Relaxed structures: P3221 SiO2(10-10) on P42/mnm ZnF2(101)

1 cell of SiO2(10-10) on 1 of ZnF2(101), with [1-210] along [010]; the film is strained by +4.7% and −3.9% in the plane and −0.4% along its normal. The learned potential PET-MAD placed the film on the substrate, for up to three pairs of terminations. DFT then relaxed up to 6 Å on each side of the interface, with the rest of the substrate held and the rest of the film rigid, and the same atoms of each slab alone.

The interface (28 F, 30 O, 15 Si and 14 Zn atoms), relaxed in r2SCAN+rVV10:
87
Lattice="4.683 0 0 0 5.6338 0 0 0 53.76" pbc="T T F"
F 0.94 0.797 7.44
F 1.398 3.614 7.438
Zn 2.195 2.051 8.224
Zn 0.142 4.866 8.227
F 3.269 0.369 8.897
F 3.755 3.182 8.897
F 1.424 1.882 10.069
F 0.917 4.696 10.069
Zn 2.375 0.238 10.764
Zn 4.647 3.054 10.765
F 3.765 1.421 11.559
F 3.259 4.24 11.558
F 1.418 0.152 12.589
F 0.924 2.969 12.589
Zn 0 1.331 13.377
Zn 2.341 4.148 13.377
F 3.265 2.51 14.166
F 3.76 5.327 14.166
F 0.924 1.228 15.193
F 1.418 4.045 15.193
Zn 2.341 2.407 15.981
Zn 0 5.224 15.981
F 3.265 0.769 16.769
F 3.76 3.585 16.769
F 1.418 2.304 17.796
F 0.924 5.121 17.796
Zn 2.341 0.665 18.584
Zn 0 3.482 18.584
F 3.76 1.844 19.372
F 3.265 4.661 19.372
F 1.445 0.567 20.408
F 0.925 3.391 20.405
Zn 4.634 1.711 21.151
Zn 2.342 4.579 21.212
F 3.836 0.036 22.013
F 3.278 2.962 21.96
F 0.899 1.722 22.886
F 1.458 4.441 23.124
Zn 2.299 2.757 23.719
Zn 0.121 0.144 23.903
F 3.277 1.288 24.343
F 3.796 3.945 24.965
O 0.901 0.373 25.598
O 1.851 2.857 26.058
Si 3.297 3.475 26.449
Si 0.948 1.553 26.621
O 4.237 2.318 27.002
O 3.305 4.784 27.366
O 1.546 1.048 28.047
Si 2.439 5.446 28.57
O 1.565 4.21 29.151
O 3.406 0.438 29.704
O 4.27 2.908 30.294
Si 1.05 3.54 30.526
Si 3.395 1.641 30.794
O 1.933 2.277 31.03
O 1.054 4.74 31.614
O 3.912 0.982 32.173
Si 0.134 5.407 32.761
O 3.912 4.2 33.35
O 1.054 0.443 33.906
O 1.932 2.904 34.492
Si 3.394 3.54 34.729
Si 1.053 1.641 34.996
O 4.274 2.277 35.233
O 3.395 4.74 35.817
O 1.571 0.982 36.375
Si 2.475 5.407 36.963
O 1.571 4.2 37.553
O 3.396 0.443 38.108
O 4.274 2.904 38.694
Si 1.052 3.54 38.931
Si 3.395 1.641 39.199
O 1.933 2.277 39.435
O 1.054 4.74 40.019
O 3.922 0.989 40.577
Si 0.136 5.411 41.163
O 3.905 4.226 41.77
O 1.046 0.418 42.333
O 1.924 2.89 42.783
Si 3.367 3.523 43.112
Si 1.057 1.665 43.373
O 4.279 2.291 43.613
O 3.224 4.67 44.254
O 1.664 1.066 44.749
Si 2.052 5.211 45.224
O 1.343 4.422 46.297

The strained slab of P3221 SiO2(10-10) alone (30 O and 15 Si atoms), relaxed in r2SCAN+rVV10:
45
Lattice="4.683 0 0 0 5.6338 0 0 0 34.56" pbc="T T F"
O 0.794 0.154 6.97
O 2.176 2.609 7.241
Si 1.119 1.396 7.798
Si 3.344 3.309 8.002
O 4.606 2.461 8.259
O 3.301 4.668 8.785
O 1.722 1.091 9.325
Si 2.445 5.44 9.946
O 1.528 4.242 10.537
O 3.409 0.416 11.098
O 4.257 2.899 11.66
Si 1.034 3.54 11.903
Si 3.38 1.637 12.174
O 1.918 2.273 12.411
O 1.04 4.735 12.995
O 3.898 0.978 13.553
Si 0.119 5.403 14.141
O 3.898 4.195 14.731
O 1.04 0.438 15.286
O 1.918 2.899 15.872
Si 3.38 3.535 16.109
Si 1.039 1.637 16.376
O 4.26 2.273 16.613
O 3.381 4.735 17.197
O 1.556 0.978 17.756
Si 2.461 5.403 18.343
O 1.556 4.195 18.933
O 3.382 0.438 19.488
O 4.26 2.899 20.074
Si 1.038 3.535 20.312
Si 3.38 1.637 20.579
O 1.918 2.273 20.816
O 1.04 4.735 21.4
O 3.908 0.985 21.957
Si 0.121 5.406 22.543
O 3.891 4.222 23.15
O 1.032 0.413 23.713
O 1.91 2.885 24.164
Si 3.353 3.518 24.492
Si 1.042 1.66 24.753
O 4.265 2.287 24.993
O 3.21 4.666 25.634
O 1.65 1.061 26.129
Si 2.037 5.206 26.604
O 1.329 4.417 27.677

The interface (28 F, 30 O, 15 Si and 14 Zn atoms), relaxed in r2SCAN+rVV10:
87
Lattice="4.683 0 0 0 5.6338 0 0 0 51.84" pbc="T T F"
F 0.94 0.797 6.791
F 1.398 3.614 6.789
Zn 2.195 2.051 7.575
Zn 0.142 4.866 7.578
F 3.269 0.369 8.248
F 3.755 3.182 8.248
F 1.424 1.882 9.42
F 0.917 4.696 9.42
Zn 2.375 0.238 10.115
Zn 4.647 3.054 10.116
F 3.765 1.421 10.91
F 3.259 4.24 10.909
F 1.418 0.152 11.94
F 0.924 2.969 11.94
Zn 0 1.331 12.728
Zn 2.341 4.148 12.728
F 3.265 2.51 13.517
F 3.76 5.327 13.517
F 0.924 1.228 14.543
F 1.418 4.045 14.543
Zn 2.341 2.407 15.332
Zn 0 5.224 15.332
F 3.265 0.769 16.12
F 3.76 3.585 16.12
F 1.418 2.304 17.147
F 0.924 5.121 17.147
Zn 2.341 0.665 17.935
Zn 0 3.482 17.935
F 3.76 1.844 18.723
F 3.265 4.661 18.723
F 0.923 3.348 19.721
F 1.394 0.574 19.757
Zn 2.353 4.573 20.492
Zn 4.67 1.74 20.576
F 3.225 2.921 21.287
F 3.679 0.165 21.441
F 1.239 4.424 22.136
F 0.83 1.7 22.474
Zn 2.188 2.942 23.055
Zn 4.621 5.474 23.233
F 3.472 4.01 23.869
F 3.063 1.229 24.07
O 0.993 5.393 24.792
Si 2.071 0.75 25.319
O 1.515 2.227 25.741
O 3.108 0.173 26.399
O 4.119 3.381 26.948
Si 0.906 2.768 27.149
Si 3.22 4.613 27.481
O 1.777 3.967 27.79
O 0.906 1.475 28.135
O 3.78 5.285 28.837
Si 0.037 0.861 29.352
O 3.854 2.1 29.936
O 0.99 0.221 30.489
O 1.868 3.393 31.075
Si 3.33 2.757 31.312
Si 0.989 4.656 31.58
O 4.21 4.02 31.817
O 3.331 1.557 32.401
O 1.506 5.315 32.959
Si 2.411 0.89 33.547
O 1.506 2.097 34.136
O 3.332 0.221 34.692
O 4.21 3.393 35.278
Si 0.988 2.757 35.515
Si 3.33 4.656 35.782
O 1.868 4.02 36.019
O 0.99 1.557 36.603
O 3.848 5.315 37.161
Si 0.07 0.89 37.749
O 3.848 2.097 38.339
O 0.99 0.221 38.894
O 1.868 3.393 39.48
Si 3.33 2.757 39.718
Si 0.985 4.66 39.983
O 4.209 4.017 40.233
O 3.353 1.539 40.797
O 1.474 5.359 41.355
Si 2.406 0.912 41.948
O 1.681 2.17 42.615
O 3.281 0.124 43.089
O 4.485 3.481 43.613
Si 3.259 4.389 43.859
Si 1.049 2.496 44.127
O 2.051 3.783 44.64
O 0.761 1.292 45.016

The strained slab of P3221 SiO2(10-10) alone (30 O and 15 Si atoms), relaxed in r2SCAN+rVV10:
45
Lattice="4.683 0 0 0 5.6338 0 0 0 34.56" pbc="T T F"
O 1.062 5.332 7.205
Si 1.892 0.628 8.057
O 1.562 2.164 8.415
O 3.153 0.174 8.958
O 4.174 3.384 9.574
Si 0.961 2.776 9.787
Si 3.279 4.628 10.068
O 1.826 4.002 10.38
O 0.955 1.522 10.829
O 3.816 5.319 11.421
Si 0.05 0.88 12.005
O 3.839 2.094 12.598
O 0.968 0.208 13.152
O 1.846 3.381 13.738
Si 3.307 2.744 13.975
Si 0.967 4.643 14.243
O 4.188 4.007 14.479
O 3.309 1.545 15.063
O 1.484 5.302 15.622
Si 2.389 0.877 16.21
O 1.484 2.085 16.799
O 3.31 0.208 17.354
O 4.187 3.381 17.94
Si 0.966 2.744 18.178
Si 3.308 4.643 18.445
O 1.846 4.007 18.682
O 0.967 1.545 19.266
O 3.826 5.302 19.824
Si 0.047 0.877 20.412
O 3.825 2.085 21.002
O 0.968 0.208 21.557
O 1.846 3.381 22.143
Si 3.307 2.744 22.38
Si 0.963 4.647 22.646
O 4.186 4.005 22.896
O 3.331 1.527 23.46
O 1.452 5.346 24.018
Si 2.383 0.9 24.611
O 1.658 2.158 25.278
O 3.259 0.112 25.752
O 4.463 3.468 26.276
Si 3.237 4.377 26.522
Si 1.027 2.483 26.789
O 2.029 3.77 27.303
O 0.739 1.279 27.679
